Relaxed structures: Ir(111) on SiO2(0001) (quartz structure)

The metal film is strained to fit the substrate, and the learned potential PET-MAD placed it. DFT then relaxed the substrate's upper half and the film's two nearest planes, with the rest of the film rigid.

The substrate's slab alone (72 O and 36 Si atoms), relaxed in r2SCAN+rVV10:
108
Lattice="-4.8728 8.4399 0 -9.7456 0 0 0 0 34.5701" pbc="T T F"
O -9.951 3.939 5.5
O -5.078 3.939 5.5
O -12.387 8.159 5.5
O -7.515 8.159 5.5
O -7.899 2.287 5.584
O -3.026 2.287 5.584
O -10.335 6.507 5.584
O -5.462 6.507 5.584
O -9.962 0.677 5.731
O -5.089 0.677 5.731
O -12.398 4.896 5.731
O -7.525 4.896 5.731
Si -8.489 3.673 6.125
Si -3.616 3.673 6.125
Si -10.925 7.893 6.125
Si -6.052 7.893 6.125
Si -8.427 0.877 6.151
Si -3.554 0.877 6.151
Si -10.864 5.097 6.151
Si -5.991 5.097 6.151
O -8.633 3.557 7.739
O -3.76 3.557 7.739
O -11.069 7.777 7.739
O -6.196 7.777 7.739
O -8.295 0.825 7.778
O -3.422 0.825 7.778
O -10.732 5.045 7.778
O -5.859 5.045 7.778
Si -9.812 4.088 8.711
Si -4.939 4.088 8.711
Si -12.248 8.308 8.711
Si -7.375 8.308 8.711
O -10.775 2.926 9.27
O -5.902 2.926 9.27
O -13.211 7.146 9.27
O -8.338 7.146 9.27
O -6.67 0.557 9.984
O -1.797 0.557 9.984
O -9.106 4.777 9.984
O -4.233 4.777 9.984
Si -6.011 1.922 10.525
Si -1.138 1.922 10.525
Si -8.447 6.142 10.525
Si -3.575 6.142 10.525
O -9.405 1.703 11.128
O -4.532 1.703 11.128
O -11.841 5.923 11.128
O -6.968 5.923 11.128
O -6.96 2.487 11.707
O -2.087 2.487 11.707
O -9.397 6.707 11.707
O -4.524 6.707 11.707
Si -8.44 2.261 12.306
Si -3.567 2.261 12.306
Si -10.877 6.481 12.306
Si -6.004 6.481 12.306
O -8.932 3.669 12.927
O -4.059 3.669 12.927
O -11.368 7.889 12.927
O -6.495 7.889 12.927
O -8.433 1.137 13.473
O -3.561 1.137 13.473
O -10.87 5.357 13.473
O -5.997 5.357 13.473
Si -9.93 4.202 14.089
Si -5.057 4.202 14.089
Si -12.366 8.422 14.089
Si -7.493 8.422 14.089
O -10.777 2.94 14.622
O -5.905 2.94 14.622
O -13.214 7.16 14.622
O -8.341 7.16 14.622
O -6.703 0.588 15.357
O -1.831 0.588 15.357
O -9.14 4.808 15.357
O -4.267 4.808 15.357
Si -6.163 2.003 15.905
Si -1.29 2.003 15.905
Si -8.599 6.223 15.905
Si -3.726 6.223 15.905
O -9.749 1.682 16.839
O -4.877 1.682 16.839
O -12.186 5.902 16.839
O -7.313 5.902 16.839
O -7.207 2.772 16.874
O -2.334 2.772 16.874
O -9.643 6.992 16.874
O -4.77 6.992 16.874
Si -9.64 1.601 18.464
Si -4.767 1.601 18.464
Si -7.186 2.949 18.487
Si -2.313 2.949 18.487
Si -12.076 5.821 18.464
Si -7.203 5.821 18.464
Si -9.622 7.169 18.487
Si -4.75 7.169 18.487
O -9.046 0.174 18.89
O -4.173 0.174 18.89
O -11.482 4.394 18.89
O -6.61 4.394 18.89
O -8.683 2.767 19.026
O -3.81 2.767 19.026
O -11.119 6.987 19.025
O -6.246 6.987 19.026
O -6.226 1.814 19.114
O -1.354 1.814 19.114
O -8.663 6.034 19.114
O -3.79 6.034 19.114

The strained film alone (52 Ir atoms), relaxed in r2SCAN+rVV10:
52
Lattice="-4.8728 8.4399 0 -9.7456 0 0 0 0 34.5701" pbc="T T F"
Ir -0.86 0.575 21.421
Ir -7.982 1.225 21.421
Ir -5.358 1.874 21.421
Ir -2.735 2.523 21.421
Ir -9.856 3.172 21.421
Ir -7.233 3.821 21.421
Ir -4.609 4.471 21.421
Ir -11.731 5.12 21.421
Ir -9.107 5.769 21.421
Ir -6.483 6.418 21.421
Ir -13.605 7.067 21.421
Ir -10.981 7.717 21.421
Ir -8.357 8.366 21.421
Ir -4.983 0.36 23.603
Ir -2.359 1.009 23.603
Ir -9.481 1.659 23.603
Ir -6.857 2.308 23.603
Ir -4.234 2.957 23.603
Ir -11.355 3.606 23.603
Ir -8.732 4.256 23.603
Ir -6.108 4.905 23.603
Ir -3.484 5.554 23.603
Ir -10.606 6.203 23.603
Ir -7.982 6.853 23.603
Ir -5.358 7.502 23.603
Ir -12.48 8.151 23.603
Ir -9.108 0.144 25.786
Ir -6.484 0.793 25.786
Ir -3.86 1.442 25.786
Ir -1.237 2.091 25.786
Ir -8.358 2.741 25.786
Ir -5.735 3.39 25.786
Ir -3.111 4.039 25.786
Ir -10.233 4.688 25.786
Ir -7.609 5.338 25.786
Ir -4.985 5.987 25.786
Ir -12.107 6.636 25.786
Ir -9.483 7.285 25.786
Ir -6.859 7.934 25.786
Ir -0.862 0.577 27.999
Ir -7.984 1.226 27.999
Ir -5.36 1.875 27.999
Ir -2.736 2.524 27.999
Ir -9.858 3.173 27.999
Ir -7.234 3.823 27.999
Ir -4.61 4.472 27.999
Ir -11.732 5.121 27.999
Ir -9.108 5.77 27.999
Ir -6.484 6.42 27.999
Ir -13.606 7.069 27.999
Ir -10.982 7.718 27.999
Ir -8.358 8.367 27.999
